Relaxed crystal structures

CsSnTeSe2 (P-1), relaxed in r2SCAN+rVV10:
{"group": "P-1", "cell": {"a": 7.366, "b": 8.127, "c": 7.176, "alpha": 94.96, "beta": 105.89, "gamma": 116.27}, "sites": [["Cs", "2i", 0.2468, 0.3829, 0.1941], ["Sn", "2i", 0.2126, 0.9253, 0.51], ["Te", "2i", 0.3437, 0.9383, 0.185], ["Se", "2i", 0.1741, 0.6166, 0.6195], ["Se", "2i", 0.2146, 0.2149, 0.6862]]}

CsSnTeSe2 (P-1), relaxed in r2SCAN+rVV10:
{"group": "P-1", "cell": {"a": 7.27, "b": 8.413, "c": 7.088, "alpha": 92.69, "beta": 109.98, "gamma": 115.57}, "sites": [["Cs", "2i", 0.229, 0.369, 0.1747], ["Sn", "2i", 0.2285, 0.9368, 0.5178], ["Se", "2i", 0.3267, 0.942, 0.2064], ["Te", "2i", 0.2095, 0.6236, 0.6477], ["Se", "2i", 0.2267, 0.2103, 0.6863]]}

Hg4TeSe3 (Pmn21), relaxed in r2SCAN:
{"group": "Pmn2_1", "cell": {"a": 8.874, "b": 7.684, "c": 7.273}, "sites": [["Hg", "2a", 0, 0.1578, 0], ["Hg", "2a", 0, 0.8176, 0.4822], ["Hg", "4b", 0.2423, 0.6616, 0.9763], ["Te", "2a", 0, 0.1646, 0.6098], ["Se", "2a", 0, 0.8259, 0.1109], ["Se", "4b", 0.2477, 0.3348, 0.1075]]}

Cd5TeSe4 (P3m1), relaxed in r2SCAN+rVV10:
{"group": "P3m1", "cell": {"a": 4.374, "c": 35.711}, "sites": [["Cd", "1a", 0, 0, 0], ["Cd", "1a", 0, 0, 0.1949], ["Cd", "1a", 0, 0, 0.3898], ["Cd", "1a", 0, 0, 0.5847], ["Cd", "1a", 0, 0, 0.7922], ["Cd", "1b", "1/3", "2/3", 0.0975], ["Cd", "1b", "1/3", "2/3", 0.2923], ["Cd", "1b", "1/3", "2/3", 0.4872], ["Cd", "1b", "1/3", "2/3", 0.6817], ["Cd", "1b", "1/3", "2/3", 0.8895], ["Te", "1a", 0, 0, 0.7133], ["Te", "1a", 0, 0, 0.921], ["Se", "1a", 0, 0, 0.1207], ["Se", "1a", 0, 0, 0.3155], ["Se", "1a", 0, 0, 0.5104], ["Se", "1b", "1/3", "2/3", 0.0233], ["Se", "1b", "1/3", "2/3", 0.2181], ["Se", "1b", "1/3", "2/3", 0.413], ["Se", "1b", "1/3", "2/3", 0.6078], ["Se", "1b", "1/3", "2/3", 0.8156]]}

Cd5TeSe4 (I-4), relaxed in r2SCAN+rVV10:
{"group": "I-4", "cell": {"a": 9.773, "c": 6.185}, "sites": [["Te", "2a", 0, 0, 0], ["Se", "8g", 0.1961, 0.4005, -0.0008], ["Cd", "2c", 0, 0.5, 0.25], ["Cd", "8g", 0.2073, 0.8948, 0.2655]]}

MgZnTeSe (R3m), relaxed in r2SCAN+rVV10:
{"group": "R3m", "cell": {"a": 4.263, "c": 20.817}, "sites": [["Mg", "3a", 0, 0, 0], ["Zn", "3a", 0, 0, 0.4881], ["Te", "3a", 0, 0, 0.8654], ["Se", "3a", 0, 0, 0.37]]}
